Relaxed structures: P-3m1 SnS2(0001) on R-3m RbDyS2(10-14)

12 cells of SnS2(0001) on 4 of RbDyS2(10-14), with [5-1-40] along [3-2-1-1]; the film is strained by +3.0% and +0.4% in the plane and −1.4% along its normal. The learned potential PET-MAD placed the film on the substrate, for up to three pairs of terminations. DFT then relaxed up to 6 Å on each side of the interface, with the rest of the substrate held and the rest of the film rigid, and the same atoms of each slab alone.

The interface (28 Dy, 28 Rb, 152 S and 48 Sn atoms), relaxed in r2SCAN+rVV10:
256
Lattice="4.0413 8.926 0 -12.1239 8.926 0 0 0 56" pbc="T T F"
Rb -8.077 6.785 7.021
Rb -4.036 6.785 7.021
Rb 0.006 6.785 7.021
Rb -8.077 15.711 7.021
S -10.101 9.46 7.064
S -6.06 9.46 7.064
S -2.019 9.46 7.064
S 2.022 9.46 7.064
Dy 0 2.259 7.5
S -2.02 4.17 7.489
Dy -8.083 11.185 7.5
Dy -4.042 11.185 7.5
Dy -0.001 11.185 7.5
S -10.102 13.095 7.489
S -6.061 13.095 7.489
S -2.02 13.095 7.489
S 0 2.357 10.14
S -8.082 11.283 10.14
S -4.041 11.283 10.14
S 0 11.283 10.14
Dy -2.021 4.267 10.248
Rb -10.101 8.653 10.241
Rb -6.06 8.653 10.241
Rb -2.019 8.653 10.241
Rb 2.023 8.653 10.241
Dy -10.104 13.193 10.248
Dy -6.063 13.193 10.248
Dy -2.021 13.193 10.248
S -8.083 6.104 10.461
S -4.042 6.104 10.461
S 0 6.104 10.461
S -8.083 15.03 10.461
S -2.021 4.206 13.03
S -10.103 13.132 13.03
S -6.062 13.132 13.03
S -2.021 13.132 13.03
Rb 0 1.607 13.255
Dy -8.083 6.07 13.255
Dy -4.041 6.07 13.255
Dy 0 6.07 13.255
Rb -8.083 10.533 13.255
Rb -4.041 10.533 13.255
Rb 0 10.533 13.255
Dy -8.083 14.996 13.255
S -10.103 7.934 13.48
S -6.062 7.934 13.48
S -2.021 7.934 13.48
S 2.021 7.934 13.48
S -8.083 6.036 16.013
S -4.041 6.036 16.013
S 0 6.036 16.013
S -8.083 14.962 16.013
Rb -2.021 3.437 16.239
Dy -10.103 7.9 16.239
Dy -6.062 7.9 16.239
Dy -2.021 7.9 16.239
Dy 2.021 7.9 16.239
Rb -10.103 12.363 16.239
Rb -6.062 12.363 16.239
Rb -2.021 12.363 16.239
S 0 0.838 16.464
S -8.083 9.764 16.464
S -4.041 9.764 16.464
S 0 9.764 16.464
S -10.103 7.865 18.997
S -6.062 7.865 18.997
S -2.021 7.865 18.997
S 2.021 7.865 18.997
Dy 0 0.804 19.222
Rb -4.041 5.267 19.222
Rb 0 5.267 19.222
Dy -8.083 9.73 19.222
Dy -4.041 9.73 19.222
Dy 0 9.73 19.222
Rb -8.083 14.193 19.222
Rb -4.041 14.193 19.222
S -2.021 2.668 19.447
S -10.103 11.594 19.447
S -6.062 11.594 19.447
S -2.021 11.594 19.447
S -0.002 0.75 22.004
S -8.083 9.682 22.006
S -4.034 9.686 22.007
S 0 9.684 21.988
Dy -2.013 2.594 22.22
Rb -6.049 7.129 22.21
Rb -2.034 7.118 22.239
Rb 2.022 7.11 22.197
Dy -10.112 11.512 22.217
Dy -6.06 11.505 22.22
Dy -2.017 11.522 22.213
Rb -6.058 16.055 22.234
S -4.033 4.485 22.375
S -0.006 4.491 22.375
S -8.078 13.413 22.356
S -4.041 13.42 22.357
S -2.01 2.643 24.973
Dy -4.029 4.523 25.023
Dy -0.007 4.539 25.031
S -10.11 11.578 24.954
S -6.054 11.591 24.969
S -2.023 11.594 24.966
Dy -8.085 13.457 24.979
Dy -4.028 13.482 24.982
Rb 0.005 8.978 25.25
S -6.023 6.31 25.338
S 2.006 6.281 25.345
S -2.023 6.29 25.424
S -6.062 15.199 25.413
Rb -12.104 8.95 25.468
Rb -8.096 8.989 25.512
Rb -4.052 9.015 25.535
S -3.85 3.497 28.41
S -0.38 4.928 28.422
S -0.756 1.228 28.54
S -6.913 5.699 28.523
S -3.517 7.246 28.478
S -0.113 8.691 28.51
S -3.172 10.908 28.521
S -9.859 7.993 28.592
S -6.507 9.437 28.569
S -9.485 11.67 28.577
S -6.175 13.136 28.573
S -9.107 15.402 28.564
Sn -2.577 5.217 29.827
Sn 0.829 6.697 29.91
Sn 1.132 10.424 29.927
Sn -1.918 12.669 29.931
Sn 0.473 2.998 29.958
Sn -5.607 7.443 29.979
Sn -2.262 8.934 29.975
Sn -5.265 11.175 30.022
Sn -8.278 13.402 30.048
Sn -4.922 14.876 30.022
Sn -8.639 9.682 30.062
Sn -7.953 17.122 30.063
S -1.705 3.264 31.329
S -1.331 6.906 31.317
S 1.676 4.75 31.42
S -4.668 5.447 31.353
S 1.981 8.453 31.409
S -4.365 9.179 31.44
S -0.99 10.688 31.359
S -7.705 7.688 31.461
S -10.798 9.972 31.472
S -7.39 11.406 31.487
S -4.002 12.881 31.454
S -7.023 15.134 31.491
S -0.773 1.254 34.413
S -3.804 3.486 34.413
S -0.436 4.973 34.413
S -6.835 5.717 34.413
S -3.467 7.205 34.413
S -9.866 7.949 34.413
S -0.099 8.693 34.413
S -6.498 9.437 34.413
S -3.13 10.924 34.413
S -9.529 11.668 34.413
S -6.161 13.156 34.413
S -9.192 15.387 34.413
Sn 0.46 2.985 35.855
Sn -2.571 5.216 35.855
Sn 0.797 6.704 35.855
Sn -5.602 7.448 35.855
Sn -2.234 8.935 35.855
Sn -8.633 9.679 35.855
Sn 1.134 10.423 35.855
Sn -5.265 11.167 35.855
Sn -1.897 12.654 35.855
Sn -8.296 13.398 35.855
Sn -4.928 14.886 35.855
Sn -7.959 17.117 35.855
S -1.674 3.227 37.298
S 1.694 4.715 37.298
S -4.705 5.459 37.298
S -1.338 6.946 37.298
S -7.736 7.69 37.298
S 2.03 8.434 37.298
S -4.369 9.178 37.298
S -10.767 9.922 37.298
S -1.001 10.666 37.298
S -7.399 11.409 37.298
S -4.032 12.897 37.298
S -7.063 15.129 37.298
S -0.773 1.254 40.26
S -3.804 3.486 40.26
S -0.436 4.973 40.26
S -6.835 5.717 40.26
S -3.467 7.205 40.26
S -9.866 7.949 40.26
S -0.099 8.693 40.26
S -6.498 9.437 40.26
S -3.13 10.924 40.26
S -9.529 11.668 40.26
S -6.161 13.156 40.26
S -9.192 15.387 40.26
Sn 0.46 2.985 41.703
Sn -2.571 5.216 41.703
Sn 0.797 6.704 41.703
Sn -5.602 7.448 41.703
Sn -2.234 8.935 41.703
Sn -8.633 9.679 41.703
Sn 1.134 10.423 41.703
Sn -5.265 11.167 41.703
Sn -1.897 12.654 41.703
Sn -8.296 13.398 41.703
Sn -4.928 14.886 41.703
Sn -7.959 17.117 41.703
S -1.674 3.227 43.146
S 1.694 4.715 43.146
S -4.705 5.459 43.146
S -1.338 6.946 43.146
S -7.736 7.69 43.146
S 2.03 8.434 43.146
S -4.369 9.178 43.146
S -10.767 9.922 43.146
S -1.001 10.666 43.146
S -7.399 11.409 43.146
S -4.032 12.897 43.146
S -7.063 15.129 43.146
S -0.776 1.258 46.11
S -3.807 3.489 46.11
S -0.439 4.977 46.11
S -6.838 5.721 46.11
S -3.47 7.209 46.11
S -9.869 7.952 46.11
S -0.102 8.696 46.11
S -6.501 9.44 46.11
S -3.133 10.928 46.11
S -9.532 11.671 46.11
S -6.164 13.159 46.11
S -9.195 15.391 46.11
Sn 0.46 2.991 47.552
Sn -2.571 5.223 47.552
Sn 0.797 6.711 47.552
Sn -5.602 7.454 47.552
Sn -2.234 8.942 47.552
Sn -8.633 9.686 47.552
Sn 1.134 10.43 47.552
Sn -5.265 11.174 47.552
Sn -1.897 12.661 47.552
Sn -8.296 13.405 47.552
Sn -4.928 14.893 47.552
Sn -7.959 17.124 47.552
S -1.674 3.237 48.994
S 1.694 4.725 48.994
S -4.705 5.468 48.994
S -1.337 6.956 48.994
S -7.736 7.7 48.994
S 2.031 8.444 48.994
S -4.368 9.188 48.994
S -10.767 9.931 48.994
S -1 10.675 48.994
S -7.399 11.419 48.994
S -4.031 12.907 48.994
S -7.062 15.138 48.994

The strained slab of P-3m1 SnS2(0001) alone (96 S and 48 Sn atoms), relaxed in r2SCAN+rVV10:
144
Lattice="4.0413 8.926 0 -12.1239 8.926 0 0 0 33.6" pbc="T T F"
S -0.773 1.253 6.583
S -3.803 3.486 6.583
S -0.437 4.972 6.584
S -6.839 5.718 6.585
S -3.469 7.205 6.585
S -9.867 7.948 6.583
S -0.101 8.692 6.583
S -6.499 9.436 6.583
S -3.132 10.921 6.585
S -9.53 11.668 6.582
S -6.163 13.153 6.584
S -9.195 15.385 6.583
Sn 0.463 2.984 8.024
Sn -2.568 5.218 8.025
Sn 0.799 6.705 8.025
Sn -5.6 7.449 8.025
Sn -2.232 8.937 8.025
Sn -8.63 9.68 8.023
Sn 1.137 10.423 8.025
Sn -5.263 11.166 8.024
Sn -1.895 12.655 8.023
Sn -8.294 13.399 8.024
Sn -4.927 14.886 8.024
Sn -7.957 17.117 8.024
S -1.669 3.231 9.467
S 1.697 4.717 9.466
S -4.702 5.46 9.466
S -1.334 6.95 9.468
S -7.734 7.691 9.467
S 2.035 8.436 9.467
S -4.364 9.179 9.469
S -10.763 9.923 9.465
S -0.998 10.669 9.466
S -7.397 11.411 9.465
S -4.028 12.898 9.465
S -7.059 15.13 9.467
S -0.774 1.256 12.437
S -3.805 3.487 12.437
S -0.437 4.975 12.437
S -6.836 5.719 12.437
S -3.468 7.207 12.437
S -9.867 7.95 12.437
S -0.1 8.694 12.437
S -6.499 9.438 12.437
S -3.131 10.926 12.437
S -9.53 11.669 12.437
S -6.162 13.157 12.437
S -9.193 15.389 12.437
Sn 0.459 2.986 13.879
Sn -2.572 5.218 13.879
Sn 0.796 6.705 13.879
Sn -5.603 7.449 13.879
Sn -2.235 8.937 13.879
Sn -8.634 9.681 13.879
Sn 1.133 10.424 13.879
Sn -5.266 11.168 13.879
Sn -1.898 12.656 13.879
Sn -8.297 13.4 13.879
Sn -4.929 14.887 13.879
Sn -7.96 17.119 13.879
S -1.675 3.229 15.322
S 1.692 4.716 15.322
S -4.706 5.46 15.322
S -1.339 6.948 15.322
S -7.737 7.692 15.322
S 2.029 8.436 15.322
S -4.37 9.179 15.322
S -10.768 9.923 15.322
S -1.002 10.667 15.322
S -7.401 11.411 15.322
S -4.033 12.899 15.322
S -7.064 15.13 15.322
S -0.774 1.256 18.284
S -3.805 3.487 18.284
S -0.437 4.975 18.284
S -6.836 5.719 18.284
S -3.468 7.207 18.284
S -9.867 7.95 18.284
S -0.1 8.694 18.284
S -6.499 9.438 18.284
S -3.131 10.926 18.284
S -9.53 11.669 18.284
S -6.162 13.157 18.284
S -9.193 15.389 18.284
Sn 0.459 2.986 19.727
Sn -2.572 5.218 19.727
Sn 0.796 6.705 19.727
Sn -5.603 7.449 19.727
Sn -2.235 8.937 19.727
Sn -8.634 9.681 19.727
Sn 1.133 10.424 19.727
Sn -5.266 11.168 19.727
Sn -1.898 12.656 19.727
Sn -8.297 13.4 19.727
Sn -4.929 14.887 19.727
Sn -7.96 17.119 19.727
S -1.675 3.229 21.169
S 1.692 4.716 21.169
S -4.706 5.46 21.169
S -1.339 6.948 21.169
S -7.737 7.692 21.169
S 2.029 8.436 21.169
S -4.37 9.179 21.169
S -10.768 9.923 21.169
S -1.002 10.667 21.169
S -7.401 11.411 21.169
S -4.033 12.899 21.169
S -7.064 15.13 21.169
S -0.777 1.259 24.134
S -3.808 3.491 24.134
S -0.44 4.979 24.134
S -6.839 5.722 24.134
S 2.928 6.466 24.134
S -3.471 7.21 24.134
S -9.87 7.954 24.134
S -0.103 8.698 24.134
S -6.502 9.441 24.134
S -3.134 10.929 24.134
S -9.533 11.673 24.134
S -6.165 13.161 24.134
Sn 0.459 2.993 25.575
Sn -2.572 5.224 25.575
Sn 0.796 6.712 25.575
Sn -5.603 7.456 25.575
Sn -2.235 8.944 25.575
Sn -8.634 9.687 25.575
Sn 1.132 10.431 25.575
Sn -5.266 11.175 25.575
Sn -1.898 12.663 25.575
Sn -8.297 13.407 25.575
Sn -4.929 14.894 25.575
Sn -7.96 17.126 25.575
S -1.675 3.238 27.017
S 1.693 4.726 27.017
S -4.706 5.47 27.017
S -1.338 6.958 27.017
S -7.737 7.701 27.017
S 2.03 8.445 27.017
S -4.369 9.189 27.017
S -10.768 9.933 27.017
S -1.002 10.677 27.017
S -7.4 11.421 27.017
S -4.033 12.908 27.017
S -7.063 15.14 27.017
